Relaxed structures from a DFT study of the ligand transfer F* + TiCl4 → Cl* + TiFCl3, which hands Cl to a top Zr atom (originally bonded to 6 F) on β-ZrF4(100)

They can include metastable forms and reference structures, such as a clean host or a free molecule. Learned potentials proposed many of the starting structures, and made any amorphous part.

A slab (Cl4F128TiZr32), relaxed in r2SCAN+rVV10 with the first 54 atoms held:
165
Lattice="12.5928 0 0 3.1541 12.1914 0 0 0 30" pbc="T T F"
F 8.293 0.229 6.013
F 3.203 1.425 6
F 3.574 6.325 6.014
F 11.076 7.521 6
F 10.513 4.226 6.604
F 6.764 6.041 6.618
F 5.794 10.322 6.604
F 14.638 12.137 6.617
F 1.495 4.386 6.896
F 9.369 10.482 6.896
F 5.878 0.895 7.079
F 13.751 6.991 7.079
F 4.005 3.724 7.285
F 11.879 9.819 7.285
Zr 4.113 1.719 7.613
Zr 2.83 5.574 7.57
Zr 11.987 7.815 7.613
Zr 10.704 11.67 7.57
F 10.845 2.102 8.087
F 6.126 8.197 8.088
F 8.74 5.354 8.188
F 4.021 11.45 8.188
F 11.486 5.972 8.32
F 6.767 12.068 8.32
F 4.787 5.819 8.4
F 12.66 11.915 8.4
Zr 11.532 0.152 8.48
Zr 10.416 4.125 8.471
Zr 6.812 6.248 8.48
Zr 5.697 10.221 8.471
F 7.436 0.999 9.049
F 2.662 2.151 9
F 2.717 7.094 9.049
F 10.536 8.247 9.001
F 0.376 1.393 9.327
F 5.309 2.244 9.284
F 8.855 3.015 9.265
F 12.305 3.808 9.312
F 6.688 4.335 9.289
F 8.249 7.488 9.327
F 13.182 8.34 9.285
F 4.135 9.111 9.265
F 7.586 9.904 9.312
F 14.561 10.431 9.289
F 2.225 4.56 9.396
F 10.1 10.656 9.396
F 10.72 0.757 10.428
Zr 7.088 2.545 10.386
Zr 1.327 2.974 10.4
F 10.132 5.055 10.414
F 6.001 6.853 10.428
Zr 2.369 8.641 10.386
Zr 9.201 9.069 10.4
F 5.413 11.15 10.414
F 6.207 0.951 11.431
F 14.068 7.047 11.429
F 9.712 7.286 11.449
F 1.833 1.192 11.457
F 8.638 1.64 11.486
F 3.089 3.353 11.493
F 8.032 4.052 11.459
F 13.394 4.642 11.544
F 3.915 7.733 11.501
F 10.963 9.442 11.493
F 13.491 9.568 11.549
F 3.308 10.144 11.474
F 8.664 10.739 11.538
F 12.283 2.456 11.564
F 5.624 3.48 11.553
F 7.572 8.546 11.568
Zr 9.382 5.391 12.343
Zr 4.663 11.481 12.349
F 12.211 0.088 12.371
Zr 10.606 1.464 12.361
F 10.291 3.486 12.382
F 7.489 6.186 12.36
Zr 5.887 7.557 12.37
F 5.58 9.575 12.354
F 12.961 11.783 12.744
F 5.083 5.687 12.767
F 11.386 5.681 12.791
F 6.662 11.777 12.789
F 4.601 1.788 13.136
F 10.566 11.282 13.126
Zr 8.685 12.088 13.144
Zr 4.297 3.812 13.173
F 2.686 5.182 13.161
Zr 13.402 5.996 13.154
F 12.461 7.884 13.164
Zr 12.177 9.917 13.174
F 2.19 7.405 13.906
F 1.478 0.641 13.981
F 6.911 1.266 13.954
F 9.297 1.787 13.969
F 2.643 2.827 14.03
F 13.073 4.049 14.03
F 8.616 4.336 14.015
F 9.372 6.754 13.968
F 4.614 7.901 14.017
F 10.516 8.959 14.026
F 14.095 9.756 14.044
F 8.356 10.162 14.043
F 3.983 10.387 14.048
F 11.794 1.861 14.076
F 6.226 3.648 14.062
F 7.102 7.953 14.07
F 4.884 0.224 15.079
Zr 0.954 2.319 15.128
Zr 7.825 2.718 15.114
F 4.162 4.544 15.115
F 12.813 6.292 15.112
Zr 8.854 8.42 15.127
Zr 3.083 8.812 15.129
F 12.031 10.694 15.121
F 9.585 3.192 16.09
F 3.413 6.924 16.111
F 8.259 0.931 16.203
F 2.606 1.449 16.217
F 6.089 2.223 16.213
F 10.524 7.583 16.173
F 12.776 0.717 16.267
F 1.862 3.878 16.253
F 8.138 6.813 16.284
F 13.958 8.326 16.255
F 9.72 9.992 16.283
F 15.244 10.471 16.283
F 12.15 3.089 16.445
F 4.724 9.012 16.42
F 7.371 9.13 16.407
F 7.379 4.26 16.499
Zr 4.509 1.138 17.019
Zr 3.309 5.096 17.043
F 11.417 5.379 17.1
Zr 12.37 7.216 17.064
Zr 11.208 11.22 17.074
F 6.858 11.422 17.054
F 5.355 5.659 17.167
F 4.11 3.175 17.326
F 13.25 11.714 17.322
F 6.228 0.003 17.427
F 11.96 9.284 17.356
F 14.061 6.037 17.484
F 4.598 11.259 17.792
Zr 10.656 3.564 17.927
Zr 7.262 5.76 17.884
Zr 15.212 11.841 17.89
Zr 6.057 9.734 17.95
F 9.197 5.243 18.222
F 11.378 1.55 18.256
F 6.65 7.66 18.351
F 9.079 2.721 18.617
F 14.786 10.04 18.774
F 4.215 1.066 18.872
F 3.47 5.091 18.91
F 12.082 7.198 18.916
F 11.261 11.259 18.948
F 4.621 9.26 19.291
F 7.304 10.098 19.309
F 11.653 4.004 19.463
F 6.79 5.026 19.541
Cl 3.394 12.136 20.226
Cl 2.507 7.438 20.373
Ti 2.947 9.556 20.628
Cl 13.693 10.151 21.628
Cl 4.387 9.599 22.267

A slab (Cl4F128TiZr32), relaxed in r2SCAN+rVV10 with the first 54 atoms held:
165
Lattice="12.5928 0 0 3.1541 12.1914 0 0 0 30" pbc="T T F"
F 8.293 0.229 6.013
F 3.203 1.425 6
F 3.574 6.325 6.014
F 11.076 7.521 6
F 10.513 4.226 6.604
F 6.764 6.041 6.618
F 5.794 10.322 6.604
F 14.638 12.137 6.617
F 1.495 4.386 6.896
F 9.369 10.482 6.896
F 5.878 0.895 7.079
F 13.751 6.991 7.079
F 4.005 3.724 7.285
F 11.879 9.819 7.285
Zr 4.113 1.719 7.613
Zr 2.83 5.574 7.57
Zr 11.987 7.815 7.613
Zr 10.704 11.67 7.57
F 10.845 2.102 8.087
F 6.126 8.197 8.088
F 8.74 5.354 8.188
F 4.021 11.45 8.188
F 11.486 5.972 8.32
F 6.767 12.068 8.32
F 4.787 5.819 8.4
F 12.66 11.915 8.4
Zr 11.532 0.152 8.48
Zr 10.416 4.125 8.471
Zr 6.812 6.248 8.48
Zr 5.697 10.221 8.471
F 7.436 0.999 9.049
F 2.662 2.151 9
F 2.717 7.094 9.049
F 10.536 8.247 9.001
F 0.376 1.393 9.327
F 5.309 2.244 9.284
F 8.855 3.015 9.265
F 12.305 3.808 9.312
F 6.688 4.335 9.289
F 8.249 7.488 9.327
F 13.182 8.34 9.285
F 4.135 9.111 9.265
F 7.586 9.904 9.312
F 14.561 10.431 9.289
F 2.225 4.56 9.396
F 10.1 10.656 9.396
F 10.72 0.757 10.428
Zr 7.088 2.545 10.386
Zr 1.327 2.974 10.4
F 10.132 5.055 10.414
F 6.001 6.853 10.428
Zr 2.369 8.641 10.386
Zr 9.201 9.069 10.4
F 5.413 11.15 10.414
F 6.206 0.95 11.429
F 14.07 7.048 11.432
F 9.713 7.287 11.449
F 1.831 1.191 11.457
F 8.638 1.641 11.487
F 3.09 3.349 11.493
F 8.032 4.052 11.458
F 13.391 4.642 11.542
F 3.915 7.733 11.501
F 10.962 9.445 11.495
F 13.49 9.57 11.547
F 3.308 10.145 11.474
F 8.665 10.74 11.538
F 12.283 2.456 11.564
F 5.625 3.48 11.557
F 7.573 8.547 11.568
Zr 9.381 5.391 12.342
Zr 4.663 11.48 12.35
F 12.21 0.087 12.373
Zr 10.606 1.464 12.362
F 10.291 3.487 12.383
F 7.49 6.187 12.358
Zr 5.887 7.557 12.369
F 5.58 9.574 12.354
F 12.96 11.783 12.745
F 5.084 5.688 12.765
F 11.385 5.682 12.79
F 6.662 11.776 12.79
F 4.599 1.788 13.135
F 2.686 5.181 13.148
F 10.565 11.281 13.135
Zr 8.685 12.089 13.143
Zr 4.296 3.813 13.174
Zr 13.401 5.995 13.155
F 12.464 7.884 13.162
Zr 12.178 9.916 13.175
F 6.912 1.273 13.945
F 2.19 7.392 13.921
F 1.479 0.643 13.98
F 9.299 1.787 13.97
F 2.646 2.83 14.035
F 13.076 4.05 14.031
F 8.611 4.335 14.013
F 9.371 6.753 13.969
F 4.61 7.899 14.016
F 10.519 8.955 14.028
F 14.102 9.751 14.038
F 8.355 10.158 14.04
F 3.985 10.389 14.049
F 11.795 1.863 14.077
F 6.218 3.651 14.07
F 7.099 7.952 14.07
F 4.891 0.222 15.079
Zr 0.954 2.317 15.13
Zr 7.824 2.719 15.114
F 4.153 4.562 15.112
F 12.799 6.294 15.11
Zr 8.853 8.42 15.126
Zr 3.084 8.812 15.131
F 12.04 10.688 15.122
F 9.584 3.191 16.09
F 3.42 6.939 16.134
F 8.259 0.927 16.198
F 2.606 1.445 16.216
F 6.094 2.218 16.213
F 10.514 7.585 16.181
F 12.776 0.716 16.268
F 1.86 3.876 16.257
F 8.131 6.811 16.28
F 13.953 8.328 16.253
F 9.723 9.999 16.275
F 15.245 10.47 16.285
F 12.148 3.089 16.444
F 4.734 9.025 16.411
F 7.379 9.132 16.411
F 7.377 4.258 16.504
Zr 4.51 1.137 17.018
Zr 3.305 5.097 17.044
F 11.416 5.379 17.101
Zr 12.367 7.217 17.062
Zr 11.209 11.22 17.073
F 6.857 11.422 17.051
F 5.352 5.651 17.181
F 4.114 3.174 17.313
F 13.251 11.715 17.322
F 6.228 0.003 17.431
F 11.956 9.284 17.358
F 14.058 6.037 17.478
F 4.599 11.264 17.799
Zr 10.656 3.564 17.927
Zr 7.263 5.761 17.885
Zr 15.212 11.84 17.892
Zr 6.058 9.736 17.951
F 9.197 5.242 18.22
F 11.381 1.55 18.259
F 6.648 7.662 18.346
F 9.08 2.719 18.616
F 14.785 10.036 18.771
F 4.208 1.07 18.87
F 3.455 5.066 18.912
F 12.085 7.198 18.915
F 11.263 11.261 18.947
F 4.621 9.259 19.289
F 7.306 10.098 19.308
F 11.652 4.004 19.464
F 6.799 5.049 19.554
Cl 3.379 12.128 20.235
Cl 2.517 7.426 20.356
Ti 2.94 9.546 20.624
Cl 13.679 10.125 21.619
Cl 4.375 9.589 22.268

A slab (Cl4F128TiZr32), relaxed in r2SCAN+rVV10 with the first 54 atoms held:
165
Lattice="12.5928 0 0 3.1541 12.1914 0 0 0 30" pbc="T T F"
F 8.293 0.229 6.013
F 3.203 1.425 6
F 3.574 6.325 6.014
F 11.076 7.521 6
F 10.513 4.226 6.604
F 6.764 6.041 6.618
F 5.794 10.322 6.604
F 14.638 12.137 6.618
F 1.495 4.386 6.896
F 9.369 10.482 6.896
F 5.878 0.895 7.079
F 13.751 6.991 7.079
F 4.005 3.724 7.285
F 11.879 9.819 7.285
Zr 4.113 1.719 7.613
Zr 2.83 5.574 7.57
Zr 11.987 7.815 7.613
Zr 10.704 11.67 7.57
F 10.845 2.102 8.087
F 6.126 8.197 8.088
F 8.74 5.354 8.188
F 4.021 11.45 8.188
F 11.486 5.972 8.32
F 6.767 12.068 8.32
F 4.787 5.819 8.4
F 12.66 11.915 8.4
Zr 11.532 0.152 8.48
Zr 10.416 4.125 8.471
Zr 6.812 6.248 8.48
Zr 5.697 10.221 8.471
F 7.436 0.999 9.049
F 2.662 2.151 9
F 2.717 7.094 9.049
F 10.536 8.247 9.001
F 0.376 1.393 9.327
F 5.309 2.244 9.284
F 8.855 3.015 9.265
F 12.305 3.808 9.312
F 6.688 4.335 9.289
F 8.249 7.488 9.327
F 13.182 8.34 9.285
F 4.135 9.111 9.265
F 7.586 9.904 9.312
F 14.561 10.431 9.289
F 2.225 4.56 9.396
F 10.1 10.656 9.396
F 10.72 0.757 10.428
Zr 7.088 2.545 10.386
Zr 1.327 2.974 10.4
F 10.132 5.055 10.414
F 6.001 6.853 10.428
Zr 2.369 8.641 10.386
Zr 9.201 9.069 10.4
F 5.413 11.15 10.414
F 6.209 0.959 11.448
F 14.069 7.046 11.428
F 9.711 7.286 11.445
F 1.834 1.195 11.461
F 8.642 1.645 11.487
F 3.095 3.353 11.49
F 8.031 4.053 11.456
F 13.399 4.638 11.543
F 3.914 7.731 11.495
F 10.963 9.441 11.492
F 13.491 9.571 11.545
F 3.309 10.145 11.473
F 8.663 10.745 11.535
F 12.285 2.456 11.572
F 5.623 3.477 11.557
F 7.571 8.549 11.565
Zr 9.381 5.389 12.338
Zr 4.664 11.484 12.35
F 12.211 0.089 12.37
Zr 10.609 1.462 12.366
F 10.295 3.485 12.392
F 7.491 6.189 12.359
Zr 5.884 7.559 12.366
F 5.579 9.578 12.353
F 12.957 11.784 12.736
F 5.088 5.685 12.768
F 11.389 5.685 12.773
F 6.66 11.781 12.794
F 10.562 11.274 13.125
F 4.603 1.787 13.162
Zr 4.296 3.812 13.174
F 2.69 5.187 13.159
Zr 13.403 5.995 13.153
F 12.47 7.888 13.156
Zr 12.178 9.917 13.17
Zr 8.681 12.082 13.155
F 2.185 7.401 13.916
F 1.474 0.641 13.997
F 6.91 1.245 13.983
F 9.293 1.776 13.97
F 2.63 2.842 14.012
F 13.066 4.047 14.031
F 8.609 4.33 14.008
F 9.378 6.747 13.954
F 4.599 7.903 13.998
F 10.527 8.943 14.029
F 14.105 9.777 14.034
F 8.358 10.149 14.024
F 3.977 10.401 14.04
F 11.796 1.831 14.107
F 6.229 3.637 14.064
F 7.092 7.963 14.063
F 4.884 0.198 15.099
Zr 0.961 2.325 15.143
Zr 7.825 2.714 15.114
F 4.174 4.553 15.12
F 12.783 6.293 15.098
Zr 8.854 8.407 15.11
Zr 3.081 8.831 15.123
F 12.03 10.696 15.112
F 9.598 3.195 16.061
F 3.431 6.973 16.134
F 8.266 0.936 16.239
F 2.667 1.51 16.181
F 6.078 2.229 16.222
F 8.078 6.801 16.21
F 10.483 7.552 16.187
F 13.916 8.343 16.2
F 9.723 9.991 16.247
F 1.885 3.903 16.252
F 4.79 9.065 16.333
F 2.704 10.445 16.336
F 0.324 0.717 16.408
F 12.17 3.092 16.437
F 7.406 9.176 16.412
F 7.398 4.25 16.5
Zr 4.508 1.152 17.036
Zr 3.33 5.13 17.044
Zr 12.362 7.217 17.046
F 11.444 5.365 17.09
Zr 11.191 11.208 17.065
F 6.737 11.468 17.081
F 5.38 5.706 17.165
F 11.901 9.256 17.35
F 13.235 11.573 17.329
F 4.119 3.22 17.4
F 14.07 6.067 17.447
F 9.351 12.168 17.412
Zr 10.626 3.582 17.904
Zr 7.298 5.752 17.885
Zr 6.07 9.694 17.925
F 11.109 1.537 18.042
Zr 15.173 11.859 17.957
F 4.535 11.102 18.109
F 9.25 5.354 18.204
F 6.855 7.673 18.363
F 8.978 2.896 18.62
F 4.254 1.085 18.893
F 3.462 5.307 18.912
F 12.123 7.171 18.908
F 11.214 11.245 18.941
F 4.661 8.761 19.092
Cl 14.552 9.579 19.149
F 11.704 3.888 19.421
F 7.169 10.142 19.382
F 6.791 4.985 19.518
F 12.417 0.172 19.726
Ti 3.575 8.788 20.828
Cl 4.668 6.972 21.342
Cl 4.646 10.452 21.678
Cl 14.47 8.517 22.168

A slab (Cl4F128TiZr32), relaxed in r2SCAN+rVV10 with the first 54 atoms held:
165
Lattice="12.5928 0 0 3.1541 12.1914 0 0 0 32.5" pbc="T T F"
F 8.293 0.229 6.013
F 3.203 1.425 6
F 3.574 6.325 6.014
F 11.076 7.521 6
F 10.513 4.226 6.604
F 6.764 6.041 6.618
F 5.794 10.322 6.604
F 14.638 12.137 6.618
F 1.495 4.386 6.896
F 9.369 10.482 6.896
F 5.878 0.895 7.079
F 13.751 6.991 7.079
F 4.005 3.724 7.285
F 11.879 9.819 7.285
Zr 4.113 1.719 7.613
Zr 2.83 5.574 7.57
Zr 11.987 7.815 7.613
Zr 10.704 11.67 7.57
F 10.845 2.102 8.087
F 6.126 8.197 8.088
F 8.74 5.354 8.188
F 4.021 11.45 8.188
F 11.486 5.972 8.32
F 6.767 12.068 8.32
F 4.787 5.819 8.4
F 12.66 11.915 8.4
Zr 11.532 0.152 8.48
Zr 10.416 4.125 8.471
Zr 6.812 6.248 8.48
Zr 5.697 10.221 8.471
F 7.436 0.999 9.049
F 2.662 2.151 9
F 2.717 7.094 9.049
F 10.536 8.247 9.001
F 0.376 1.393 9.327
F 5.309 2.244 9.284
F 8.855 3.015 9.265
F 12.305 3.808 9.312
F 6.688 4.335 9.289
F 8.249 7.488 9.327
F 13.182 8.34 9.285
F 4.135 9.111 9.265
F 7.586 9.904 9.312
F 14.561 10.431 9.289
F 2.225 4.56 9.396
F 10.1 10.656 9.396
F 10.72 0.757 10.428
Zr 7.088 2.545 10.386
Zr 1.327 2.974 10.4
F 10.132 5.055 10.414
F 6.001 6.853 10.428
Zr 2.369 8.641 10.386
Zr 9.201 9.069 10.4
F 5.413 11.15 10.414
F 6.207 0.951 11.431
F 14.068 7.047 11.429
F 9.712 7.286 11.449
F 1.833 1.192 11.457
F 8.638 1.64 11.486
F 3.089 3.353 11.493
F 8.032 4.052 11.459
F 13.394 4.642 11.544
F 3.915 7.733 11.501
F 10.963 9.442 11.493
F 13.491 9.568 11.549
F 3.308 10.144 11.474
F 8.664 10.739 11.538
F 12.283 2.456 11.564
F 5.624 3.48 11.553
F 7.572 8.546 11.568
Zr 9.382 5.391 12.343
Zr 4.663 11.481 12.349
F 12.211 0.088 12.371
Zr 10.606 1.464 12.361
F 10.291 3.486 12.382
F 7.489 6.186 12.36
Zr 5.887 7.557 12.37
F 5.58 9.575 12.354
F 12.961 11.783 12.744
F 5.083 5.687 12.767
F 11.386 5.681 12.791
F 6.662 11.777 12.789
F 4.601 1.788 13.136
F 10.566 11.282 13.126
Zr 8.685 12.088 13.144
Zr 4.297 3.812 13.173
F 2.686 5.182 13.161
Zr 13.402 5.996 13.154
F 12.461 7.884 13.164
Zr 12.177 9.917 13.174
F 2.19 7.405 13.906
F 1.478 0.641 13.981
F 6.911 1.266 13.954
F 9.297 1.787 13.969
F 2.643 2.827 14.03
F 13.073 4.049 14.03
F 8.616 4.336 14.015
F 9.372 6.754 13.968
F 4.614 7.901 14.017
F 10.516 8.959 14.026
F 14.095 9.756 14.044
F 8.356 10.162 14.043
F 3.983 10.387 14.048
F 11.794 1.861 14.076
F 6.226 3.648 14.062
F 7.102 7.953 14.07
F 4.884 0.224 15.079
Zr 0.954 2.319 15.129
Zr 7.825 2.718 15.114
F 4.162 4.544 15.115
F 12.813 6.292 15.112
Zr 8.854 8.42 15.127
Zr 3.083 8.812 15.129
F 12.031 10.694 15.121
F 9.585 3.192 16.09
F 3.413 6.924 16.111
F 8.259 0.931 16.203
F 2.606 1.449 16.217
F 6.089 2.223 16.213
F 10.524 7.583 16.173
F 12.776 0.717 16.267
F 1.862 3.878 16.253
F 8.138 6.813 16.284
F 13.959 8.326 16.255
F 9.72 9.992 16.283
F 15.244 10.471 16.284
F 12.15 3.089 16.445
F 4.724 9.012 16.42
F 7.371 9.13 16.407
F 7.379 4.26 16.499
Zr 4.509 1.138 17.019
Zr 3.309 5.096 17.043
F 11.417 5.379 17.1
Zr 12.37 7.216 17.064
Zr 11.208 11.22 17.074
F 6.858 11.422 17.054
F 5.355 5.659 17.167
F 4.11 3.175 17.326
F 13.25 11.714 17.322
F 6.228 0.003 17.426
F 11.96 9.284 17.356
F 14.061 6.037 17.484
F 4.598 11.259 17.792
Zr 10.656 3.564 17.927
Zr 7.262 5.76 17.884
Zr 15.212 11.841 17.89
Zr 6.057 9.734 17.95
F 9.197 5.243 18.222
F 11.378 1.55 18.256
F 6.65 7.66 18.351
F 9.079 2.721 18.617
F 14.786 10.04 18.774
F 4.215 1.066 18.872
F 3.47 5.091 18.91
F 12.082 7.198 18.916
F 11.261 11.259 18.948
F 4.621 9.26 19.291
F 7.304 10.098 19.309
F 11.653 4.004 19.463
F 6.79 5.026 19.541
Cl 3.394 12.136 20.226
Cl 2.508 7.438 20.373
Ti 2.947 9.556 20.629
Cl 13.693 10.151 21.628
Cl 4.387 9.599 22.267

A slab (Cl4F128TiZr32), relaxed in r2SCAN+rVV10 with the first 54 atoms held:
165
Lattice="12.5928 0 0 3.1541 12.1914 0 0 0 32.5" pbc="T T F"
F 8.293 0.229 6.013
F 3.203 1.425 6
F 3.574 6.325 6.014
F 11.076 7.521 6
F 10.513 4.226 6.604
F 6.764 6.041 6.618
F 5.794 10.322 6.604
F 14.638 12.137 6.618
F 1.495 4.386 6.896
F 9.369 10.482 6.896
F 5.878 0.895 7.079
F 13.751 6.991 7.079
F 4.005 3.724 7.285
F 11.879 9.819 7.285
Zr 4.113 1.719 7.613
Zr 2.83 5.574 7.57
Zr 11.987 7.815 7.613
Zr 10.704 11.67 7.57
F 10.845 2.102 8.087
F 6.126 8.197 8.088
F 8.74 5.354 8.188
F 4.021 11.45 8.188
F 11.486 5.972 8.32
F 6.767 12.068 8.32
F 4.787 5.819 8.4
F 12.66 11.915 8.4
Zr 11.532 0.152 8.48
Zr 10.416 4.125 8.471
Zr 6.812 6.248 8.48
Zr 5.697 10.221 8.471
F 7.436 0.999 9.049
F 2.662 2.151 9
F 2.717 7.094 9.049
F 10.536 8.247 9.001
F 0.376 1.393 9.327
F 5.309 2.244 9.284
F 8.855 3.015 9.265
F 12.305 3.808 9.312
F 6.688 4.335 9.289
F 8.249 7.488 9.327
F 13.182 8.34 9.285
F 4.135 9.111 9.265
F 7.586 9.904 9.312
F 14.561 10.431 9.289
F 2.225 4.56 9.396
F 10.1 10.656 9.396
F 10.72 0.757 10.428
Zr 7.088 2.545 10.386
Zr 1.327 2.974 10.4
F 10.132 5.055 10.414
F 6.001 6.853 10.428
Zr 2.369 8.641 10.386
Zr 9.201 9.069 10.4
F 5.413 11.15 10.414
F 6.209 0.959 11.448
F 14.069 7.045 11.428
F 9.711 7.286 11.445
F 1.834 1.195 11.461
F 8.642 1.645 11.487
F 3.095 3.352 11.49
F 8.031 4.053 11.456
F 13.4 4.639 11.543
F 3.914 7.73 11.495
F 10.963 9.441 11.492
F 13.491 9.571 11.544
F 3.309 10.145 11.474
F 8.664 10.745 11.535
F 12.284 2.457 11.572
F 5.623 3.477 11.557
F 7.571 8.549 11.566
Zr 9.381 5.389 12.338
F 12.212 0.089 12.37
Zr 10.609 1.462 12.366
F 10.295 3.484 12.392
F 7.491 6.189 12.358
Zr 5.884 7.558 12.366
F 5.579 9.578 12.353
Zr 4.665 11.484 12.35
F 12.958 11.784 12.736
F 5.089 5.684 12.769
F 11.39 5.685 12.773
F 6.661 11.781 12.793
F 10.563 11.274 13.124
F 4.603 1.787 13.162
Zr 4.296 3.812 13.174
F 2.691 5.187 13.158
Zr 13.403 5.995 13.153
F 12.47 7.888 13.156
Zr 12.178 9.917 13.17
Zr 8.682 12.082 13.155
F 2.185 7.401 13.916
F 1.475 0.641 13.997
F 6.911 1.244 13.984
F 9.293 1.776 13.97
F 2.63 2.842 14.012
F 13.066 4.047 14.031
F 8.609 4.33 14.008
F 9.378 6.746 13.954
F 4.599 7.902 13.998
F 10.527 8.943 14.028
F 14.105 9.777 14.034
F 8.359 10.149 14.024
F 3.978 10.401 14.041
F 11.795 1.832 14.107
F 6.229 3.636 14.063
F 7.093 7.963 14.062
F 4.881 0.198 15.098
Zr 0.961 2.325 15.143
Zr 7.825 2.714 15.114
F 4.174 4.552 15.12
F 12.784 6.293 15.098
Zr 8.854 8.406 15.11
Zr 3.082 8.83 15.122
F 12.03 10.695 15.112
F 9.598 3.196 16.06
F 3.431 6.972 16.133
F 8.266 0.936 16.239
F 2.666 1.51 16.181
F 6.078 2.229 16.222
F 8.079 6.8 16.211
F 10.484 7.551 16.187
F 13.917 8.343 16.2
F 9.723 9.99 16.248
F 1.885 3.904 16.252
F 4.79 9.064 16.333
F 2.704 10.444 16.335
F 0.324 0.716 16.405
F 12.171 3.092 16.437
F 7.406 9.175 16.411
F 7.398 4.25 16.5
Zr 4.508 1.151 17.035
Zr 3.33 5.129 17.045
Zr 12.362 7.217 17.046
F 11.445 5.365 17.09
Zr 11.192 11.208 17.065
F 6.736 11.467 17.079
F 5.38 5.706 17.166
F 11.901 9.256 17.35
F 13.236 11.572 17.329
F 4.118 3.219 17.4
F 14.07 6.066 17.448
F 9.35 12.167 17.411
Zr 10.626 3.582 17.904
Zr 7.299 5.752 17.885
Zr 6.07 9.693 17.925
F 11.109 1.537 18.042
Zr 15.174 11.859 17.956
F 4.535 11.102 18.108
F 9.251 5.353 18.204
F 6.856 7.673 18.363
F 8.978 2.895 18.618
F 4.252 1.083 18.892
F 3.462 5.305 18.913
F 12.123 7.171 18.908
F 11.214 11.246 18.941
F 4.663 8.761 19.093
Cl 14.553 9.579 19.149
F 11.703 3.887 19.421
F 7.172 10.142 19.38
F 6.792 4.986 19.519
F 12.418 0.173 19.725
Ti 3.577 8.791 20.829
Cl 4.666 6.974 21.343
Cl 4.652 10.455 21.676
Cl 14.473 8.526 22.172
